Relaxed structures from a DFT study of C on As's site at the Ga core of the 90° Shockley partial in GaAs (F-43m)

They can include metastable forms and reference structures, such as a clean host or a free molecule. Learned potentials proposed many of the starting structures, and made any amorphous part.

The defect in the dipole's cell (As287CGa288, charge +1), relaxed in r2SCAN:
576
Lattice="19.6274 -19.6999 0.0151 21.968 19.6999 -0.0305 0 0 16.0337" pbc="T T T"
As 20.442 -16.822 0.017
Ga 22.734 -15.993 0.021
As 15.68 -13.53 0.013
As 22.626 -13.537 0.012
Ga 18.001 -12.706 0.014
Ga 24.906 -12.678 0.004
As 10.978 -10.255 0.024
As 17.967 -10.244 0.008
Ga 20.289 -9.433 0.005
As 20.324 -6.973 0
Ga 22.642 -6.152 -0.003
Ga 29.508 -6.209 0.015
Ga 8.603 -6.115 0.021
As 29.563 -3.75 0.008
As 8.521 -3.65 0.026
Ga 3.813 -2.869 0.022
Ga 1.116 0.419 0.03
As 35.447 2.826 0.005
As 7.637 2.888 -0.002
Ga 23.456 3.708 -0.014
Ga 37.76 3.711 -0.009
As 16.651 6.113 -0.009
As 30.598 6.103 0.03
As 23.573 6.161 -0.008
Ga 18.955 6.94 -0.012
Ga 25.906 6.974 -0.001
Ga 32.936 6.954 0.001
As 12.138 9.406 -0.015
As 18.999 9.4 -0.003
As 25.945 9.437 -0.002
Ga 14.431 10.205 0.02
Ga 21.299 10.243 -0.009
Ga 28.272 10.261 0.012
As 21.273 12.704 -0.011
As 28.252 12.73 -0.002
Ga 16.688 13.461 -0.012
Ga 23.577 13.535 -0.011
As 23.475 15.994 -0.018
Ga 18.85 16.797 -0.019
As 3.465 -0.416 0.095
Ga 8.007 0.429 0.093
Ga 30.582 3.616 0.083
As 14.404 12.643 0.064
Ga 31.873 -3.02 0.212
As 32.43 -0.629 0.723
As 34.724 -0.619 1.742
Ga 13.418 3.669 1.658
Ga 11.066 0.666 1.77
As 12.22 -3.593 1.88
Ga 14.626 -2.786 1.925
As 28.789 -0.48 1.943
As 15.023 -0.31 1.938
Ga 24.321 0.426 1.924
As 17.609 2.895 1.927
As 11.021 3.051 1.902
As 13.283 6.123 1.948
Ga 8.704 7.015 1.943
As 16.987 -16.815 2.015
Ga 19.292 -15.982 2.021
As 19.171 -13.529 2.016
As 26.049 -13.502 1.994
Ga 14.471 -12.746 2.019
Ga 21.478 -12.713 2.014
As 14.465 -10.262 2.012
As 21.44 -10.258 2.007
As 28.308 -10.256 1.988
Ga 30.621 -9.516 1.999
Ga 9.811 -9.401 2.033
Ga 16.799 -9.43 2.015
Ga 23.742 -9.433 2.006
As 30.608 -7.089 2.005
As 16.838 -6.957 2.014
As 23.769 -6.981 2.001
As 9.82 -6.908 2.023
Ga 19.178 -6.15 2.005
Ga 26.074 -6.176 1.997
Ga 12.169 -6.08 1.956
As 5.029 -3.669 2.034
As 19.303 -3.689 2.005
As 26.166 -3.719 1.992
Ga 35.106 -3.039 2.006
Ga 21.643 -2.859 1.993
Ga 28.471 -2.938 2.008
As 21.964 -0.411 1.972
Ga 39.277 0.431 1.975
Ga 17.413 0.451 1.982
As 4.251 2.874 2.012
As 24.622 2.872 1.978
Ga 34.156 3.572 2.01
Ga 19.947 3.697 1.96
Ga 26.999 3.666 1.993
Ga 6.501 3.761 1.982
As 20.105 6.147 1.991
As 27.081 6.135 1.997
As 34.1 6.073 1.997
Ga 29.43 6.938 2.04
Ga 15.554 6.971 1.986
Ga 22.418 6.981 1.993
As 15.574 9.407 2.018
As 22.462 9.439 1.996
As 29.457 9.426 2.016
Ga 17.863 10.228 2
Ga 24.779 10.267 1.999
As 17.829 12.678 2.002
As 24.759 12.729 1.996
Ga 20.113 13.517 1.994
Ga 27.078 13.567 2.004
As 20.006 15.973 1.984
Ga 22.285 16.814 1.984
As 21.965 19.272 1.991
Ga 32.891 -6.306 2.111
Ga 7.349 -2.793 2.067
Ga 4.67 0.428 2.078
As 31.706 2.77 2.136
As 32.855 -3.875 2.237
As 7.075 -0.333 2.219
Ga 31.033 0.394 2.451
As 11.759 -0.418 3.819
Ga 11.141 -2.825 3.945
As 38.081 -0.431 3.918
Ga 27.643 0.4 3.897
Ga 35.695 0.414 3.881
As 14.267 2.923 3.885
As 20.446 -16.822 4.025
Ga 22.737 -15.993 4.032
As 15.677 -13.542 4.019
As 22.622 -13.543 4.019
Ga 18 -12.715 4.018
Ga 24.912 -12.72 4.015
As 10.979 -10.265 4.03
As 17.97 -10.254 4.013
As 24.866 -10.275 4.009
Ga 27.161 -9.479 3.997
Ga 13.303 -9.394 4.01
Ga 20.291 -9.439 4.011
As 20.326 -6.981 4.004
As 27.159 -7.046 4.002
As 13.321 -6.903 3.992
Ga 29.47 -6.341 4.008
Ga 22.641 -6.155 4.002
Ga 15.667 -6.082 3.998
Ga 8.662 -6.026 4.037
As 29.461 -3.925 3.997
As 36.238 -3.773 4.029
As 22.758 -3.7 3.994
As 15.749 -3.596 3.988
As 8.672 -3.516 4.046
Ga 3.786 -2.877 4.026
Ga 25.074 -2.878 3.992
Ga 18.144 -2.84 3.993
As 3.458 -0.421 4.027
As 18.455 -0.395 4.019
As 25.342 -0.425 3.963
Ga 1.135 0.423 4
Ga 20.827 0.428 3.983
Ga 14.057 0.494 4.036
As 28.141 2.824 4.02
As 21.101 2.876 3.966
As 35.418 2.857 3.998
As 7.607 3.003 3.998
Ga 16.58 3.681 3.987
Ga 23.45 3.699 3.975
Ga 37.758 3.699 3.982
Ga 9.88 3.851 3.969
As 16.67 6.137 3.995
As 23.579 6.16 3.991
As 9.847 6.263 3.951
Ga 32.938 6.94 4.01
Ga 12.164 6.959 3.96
Ga 18.968 6.96 3.997
Ga 25.913 6.98 3.997
As 12.144 9.4 3.986
As 19.007 9.411 4.001
As 25.96 9.451 3.999
Ga 14.44 10.187 4.03
Ga 21.304 10.248 4.001
Ga 28.292 10.29 4.012
As 21.271 12.704 3.998
As 28.296 12.775 4.004
Ga 16.688 13.475 4.014
Ga 23.571 13.53 3.997
As 23.458 15.986 3.99
Ga 18.852 16.815 3.981
Ga 30.565 3.608 4.131
As 30.592 6.094 4.073
As 14.422 12.616 4.073
Ga 31.669 -3.047 4.24
Ga 8.072 0.614 4.335
As 31.152 -0.643 4.769
Ga 10.28 0.612 5.443
As 28.848 -0.629 5.758
As 34.78 -0.483 5.928
Ga 39.256 0.42 5.933
As 10.95 2.934 5.932
As 16.966 -16.824 6.021
Ga 19.279 -15.994 6.028
As 19.163 -13.537 6.026
As 26.05 -13.504 6.032
Ga 14.508 -12.703 6.023
Ga 21.472 -12.722 6.026
As 21.432 -10.266 6.019
As 28.311 -10.254 6.003
As 14.484 -10.234 6.011
Ga 30.624 -9.51 6.012
Ga 9.812 -9.404 6.034
Ga 16.811 -9.409 6.009
Ga 23.735 -9.445 6.013
As 30.611 -7.075 6.028
As 23.755 -6.995 6.009
As 9.822 -6.912 6.037
As 16.843 -6.942 5.993
Ga 26.061 -6.205 6.008
Ga 12.168 -6.068 6.019
Ga 19.182 -6.144 6.001
As 26.126 -3.759 6.005
As 4.994 -3.704 6.024
As 19.303 -3.688 5.986
As 12.221 -3.579 6.026
Ga 28.427 -3.035 5.983
Ga 21.642 -2.859 5.992
Ga 35.08 -2.948 6.016
Ga 7.295 -2.817 6.037
Ga 14.628 -2.773 6.038
As 21.957 -0.411 5.981
Ga 17.315 0.43 6.048
Ga 24.285 0.439 5.976
As 4.248 2.879 6.022
As 17.685 2.869 5.999
As 24.594 2.883 5.99
Ga 13.234 3.736 5.952
Ga 20.002 3.69 5.991
Ga 26.958 3.694 5.991
Ga 34.234 3.688 6.04
Ga 6.514 3.758 6.029
As 20.114 6.147 5.999
As 13.261 6.172 5.985
As 27.067 6.155 6.009
As 34.153 6.151 6.014
Ga 8.709 7.014 5.978
Ga 15.562 6.96 6.007
Ga 22.426 6.975 5.998
Ga 29.412 6.966 6.048
As 15.576 9.4 6.032
As 22.464 9.432 6.003
As 29.45 9.443 6.024
Ga 17.869 10.221 6.007
Ga 24.779 10.253 6.004
As 17.84 12.666 6.007
As 24.747 12.713 6.001
Ga 20.117 13.529 6.001
Ga 27.061 13.54 6.004
As 20.008 15.987 5.99
Ga 22.29 16.826 5.994
As 21.985 19.287 5.973
Ga 32.901 -6.296 6.087
As 6.746 -0.405 6.125
Ga 4.467 0.417 6.073
As 32.868 -3.862 6.169
As 14.919 -0.321 6.162
As 31.905 2.822 6.151
Ga 32.551 0.439 6.458
As 10.178 -0.397 7.708
Ga 10.807 -2.787 7.934
As 25.494 -0.419 7.919
Ga 27.89 0.416 7.888
Ga 35.935 0.389 7.885
As 20.445 -16.822 8.035
Ga 22.739 -15.994 8.04
As 15.681 -13.53 8.031
As 22.629 -13.537 8.031
Ga 18.001 -12.701 8.03
Ga 24.911 -12.682 8.026
As 10.977 -10.256 8.042
As 17.965 -10.237 8.021
As 24.883 -10.238 8.019
Ga 13.311 -9.419 8.019
Ga 20.288 -9.429 8.02
Ga 27.187 -9.436 8.009
As 20.319 -6.969 8.012
As 27.203 -6.991 8.014
As 13.352 -6.944 7.999
Ga 29.514 -6.222 8.03
Ga 8.589 -6.125 8.041
Ga 15.698 -6.131 8.009
Ga 22.638 -6.149 8.011
As 29.566 -3.759 8.024
As 36.23 -3.795 8.004
As 8.498 -3.667 8.047
As 15.823 -3.673 7.996
As 22.756 -3.687 8.002
Ga 3.808 -2.866 8.042
Ga 18.186 -2.864 8.001
Ga 25.078 -2.862 8
As 18.534 -0.423 7.984
As 38.234 -0.436 7.972
Ga 20.853 0.427 7.979
As 35.448 2.825 8.022
As 7.64 2.88 8.016
As 21.132 2.874 8
As 28.169 2.856 7.977
As 14.355 3.014 8.006
Ga 23.463 3.708 8.001
Ga 37.761 3.711 8.009
Ga 9.879 3.782 7.953
Ga 16.638 3.758 8.006
As 30.595 6.102 8.047
As 9.844 6.21 7.971
As 16.71 6.19 8.015
As 23.575 6.162 8.008
Ga 12.142 6.98 7.994
Ga 19.003 6.993 8.008
Ga 25.905 6.973 8.015
Ga 32.935 6.954 8.018
As 12.138 9.407 8.001
As 19.023 9.438 8.015
As 25.942 9.434 8.015
Ga 14.434 10.202 8.038
Ga 21.319 10.265 8.008
Ga 28.268 10.255 8.029
As 21.28 12.719 8.007
As 28.242 12.72 8.016
Ga 16.689 13.463 8.005
Ga 23.582 13.542 8.007
As 23.473 15.998 8
Ga 18.852 16.799 7.998
As 3.454 -0.414 8.117
Ga 1.111 0.418 8.051
Ga 7.892 0.402 8.114
Ga 30.577 3.616 8.099
As 14.406 12.641 8.081
Ga 31.873 -3.021 8.229
Ga 13.879 0.637 8.257
As 32.43 -0.63 8.74
Ga 11.655 0.619 9.343
As 34.724 -0.619 9.759
As 12.24 -3.564 9.881
Ga 24.328 0.429 9.935
As 10.985 2.937 9.932
As 16.989 -16.815 10.033
Ga 19.294 -15.981 10.038
As 19.172 -13.527 10.032
As 26.054 -13.508 10.017
Ga 14.471 -12.744 10.036
Ga 21.479 -12.712 10.031
As 14.465 -10.26 10.03
As 21.439 -10.256 10.022
As 28.311 -10.259 10.01
Ga 30.626 -9.529 10.028
Ga 9.813 -9.394 10.05
Ga 16.798 -9.424 10.031
Ga 23.742 -9.432 10.022
As 30.611 -7.098 10.026
As 16.835 -6.952 10.031
As 23.767 -6.979 10.015
As 9.828 -6.901 10.038
Ga 26.073 -6.173 10.013
Ga 12.175 -6.051 9.967
Ga 19.176 -6.15 10.02
As 19.302 -3.69 10.017
As 26.162 -3.716 10.006
Ga 35.107 -3.039 10.024
Ga 21.642 -2.855 10.007
Ga 28.469 -2.94 10.021
Ga 14.679 -2.796 9.982
As 28.784 -0.48 9.956
As 15.224 -0.389 10.021
As 21.978 -0.408 9.976
Ga 17.512 0.424 10.011
Ga 39.282 0.432 9.998
As 4.258 2.874 10.033
As 17.713 2.875 10.006
As 24.618 2.876 10.002
Ga 34.154 3.572 10.026
Ga 20.015 3.703 10.01
Ga 26.995 3.669 10.012
Ga 6.516 3.753 10.003
Ga 13.223 3.83 10.021
As 27.081 6.138 10.015
As 34.099 6.073 10.014
As 13.278 6.242 10.018
As 20.124 6.156 10.013
Ga 8.709 7.012 9.973
Ga 15.582 6.987 10.025
Ga 22.431 6.988 10.014
As 15.584 9.421 10.038
As 22.47 9.445 10.015
As 29.459 9.429 10.033
Ga 17.872 10.242 10.021
Ga 24.784 10.27 10.018
As 17.834 12.689 10.021
As 24.76 12.731 10.015
Ga 20.118 13.524 10.013
Ga 27.077 13.566 10.023
As 20.008 15.978 10.003
Ga 22.288 16.818 10.004
As 21.973 19.276 10.02
Ga 32.892 -6.307 10.128
As 5.025 -3.672 10.052
Ga 7.343 -2.796 10.095
Ga 4.652 0.426 10.109
Ga 29.43 6.94 10.058
As 31.703 2.77 10.151
As 32.855 -3.876 10.254
As 7.035 -0.343 10.26
Ga 31.029 0.394 10.464
As 11.794 -0.352 11.672
Ga 11.192 -2.739 11.94
As 38.079 -0.43 11.937
Ga 27.642 0.401 11.913
Ga 35.695 0.414 11.897
As 20.448 -16.822 12.043
Ga 22.739 -15.993 12.048
As 15.677 -13.541 12.035
As 22.623 -13.543 12.037
Ga 18 -12.714 12.034
Ga 24.913 -12.72 12.031
As 10.98 -10.262 12.046
As 17.97 -10.253 12.029
As 24.866 -10.274 12.025
Ga 27.161 -9.478 12.015
Ga 13.303 -9.387 12.026
Ga 20.29 -9.438 12.027
As 20.325 -6.979 12.021
As 27.158 -7.045 12.018
As 13.323 -6.894 12.004
Ga 29.469 -6.34 12.024
Ga 22.64 -6.153 12.018
Ga 15.676 -6.095 12.035
Ga 8.674 -6.008 12.048
As 29.459 -3.924 12.012
As 36.238 -3.771 12.048
As 22.757 -3.696 12.01
As 15.772 -3.619 12.04
Ga 3.791 -2.877 12.046
Ga 25.073 -2.874 12.008
Ga 18.165 -2.849 12.022
As 18.563 -0.412 12.035
As 25.34 -0.421 11.981
Ga 1.146 0.424 12.034
Ga 20.897 0.429 12.014
Ga 14.094 0.457 11.988
As 28.141 2.826 12.037
As 21.119 2.88 12.029
As 35.418 2.857 12.013
As 7.624 3.003 12.034
Ga 16.578 3.679 12.005
Ga 23.461 3.705 12.014
Ga 37.758 3.7 11.998
Ga 9.916 3.816 11.977
As 16.677 6.137 12.028
As 9.857 6.239 11.97
As 23.586 6.165 12.015
Ga 32.938 6.942 12.027
Ga 12.161 6.972 12.046
Ga 18.972 6.962 12.014
Ga 25.919 6.986 12.017
As 12.141 9.409 12.038
As 19.01 9.414 12.019
As 25.965 9.456 12.018
Ga 21.306 10.25 12.019
Ga 28.297 10.298 12.029
As 21.273 12.706 12.017
As 28.306 12.784 12.02
Ga 16.689 13.478 12.034
Ga 23.574 13.533 12.016
As 23.461 15.988 12.01
Ga 18.853 16.817 11.999
As 8.707 -3.498 12.054
As 3.474 -0.419 12.074
As 14.275 2.909 12.057
Ga 30.564 3.609 12.147
As 30.592 6.096 12.09
Ga 14.439 10.191 12.051
As 14.422 12.62 12.092
Ga 31.668 -3.046 12.256
Ga 8.088 0.611 12.341
As 31.15 -0.641 12.783
Ga 10.359 0.689 13.329
As 28.847 -0.627 13.773
As 34.778 -0.482 13.944
As 16.965 -16.823 14.037
Ga 19.278 -15.993 14.044
As 19.162 -13.537 14.042
As 26.051 -13.501 14.049
Ga 14.508 -12.702 14.039
Ga 21.47 -12.721 14.041
As 21.431 -10.265 14.034
As 28.311 -10.258 14.019
As 14.483 -10.233 14.026
Ga 30.616 -9.492 14.044
Ga 16.814 -9.418 14.031
Ga 23.733 -9.443 14.027
As 16.85 -6.955 14.022
As 23.754 -6.994 14.025
As 9.83 -6.902 14.049
Ga 26.06 -6.204 14.023
Ga 12.175 -6.053 14.028
Ga 19.187 -6.149 14.025
As 26.125 -3.758 14.021
As 5.009 -3.698 14.041
As 19.314 -3.693 14.016
As 12.226 -3.557 14.035
Ga 28.425 -3.033 13.998
Ga 21.653 -2.861 14.017
Ga 35.079 -2.947 14.033
Ga 7.321 -2.826 14.04
As 21.978 -0.415 14.026
Ga 17.423 0.449 14.016
Ga 24.3 0.438 14.009
Ga 39.254 0.42 13.951
As 4.249 2.879 14.042
As 24.607 2.883 14.02
As 11.042 2.961 13.965
Ga 19.957 3.695 14.036
Ga 26.967 3.696 14.014
Ga 6.509 3.761 14.04
As 13.28 6.093 14.038
As 20.109 6.146 14.019
As 27.072 6.157 14.028
As 34.154 6.152 14.03
Ga 8.713 7.007 13.988
Ga 15.543 6.964 14.034
Ga 22.423 6.974 14.018
As 15.573 9.402 14.05
As 22.463 9.432 14.021
As 29.454 9.449 14.041
Ga 17.866 10.216 14.025
Ga 24.779 10.255 14.022
As 17.84 12.663 14.025
As 24.752 12.716 14.018
Ga 20.116 13.526 14.019
Ga 27.069 13.545 14.018
As 20.008 15.985 14.008
Ga 22.29 16.824 14.012
As 21.982 19.285 13.994
Ga 9.816 -9.397 14.05
As 30.606 -7.061 14.051
Ga 32.899 -6.293 14.105
Ga 14.634 -2.786 14.082
As 15.033 -0.314 14.092
Ga 4.518 0.422 14.111
As 17.617 2.893 14.062
Ga 34.234 3.688 14.056
Ga 29.416 6.97 14.066
As 32.867 -3.859 14.186
As 6.823 -0.407 14.168
As 31.906 2.822 14.167
Ga 13.409 3.62 14.276
Ga 32.549 0.44 14.473
As 10.429 -0.345 15.724
As 25.502 -0.422 15.948
Ga 27.896 0.415 15.91
Ga 35.931 0.389 15.9
Ga 9.864 3.786 15.922
As 24.88 -10.235 16.033
Ga 13.312 -9.42 16.035
Ga 27.184 -9.436 16.022
As 27.201 -6.99 16.029
As 13.35 -6.943 16.012
Ga 15.698 -6.139 16.031
As 36.229 -3.797 16.02
As 15.831 -3.674 16.025
As 22.762 -3.692 16.026
Ga 18.195 -2.858 16.024
Ga 25.083 -2.864 16.02
Ga 10.842 -2.787 15.973
As 18.515 -0.414 16.02
As 38.228 -0.437 15.987
Ga 20.844 0.424 16.013
Ga 14.462 1.069 16.017
As 21.119 2.871 16.019
As 28.178 2.854 15.996
C 14.335 3.024 15.996
Ga 16.277 3.665 16.005
As 9.855 6.216 15.983
Ga 12.163 6.979 16.002
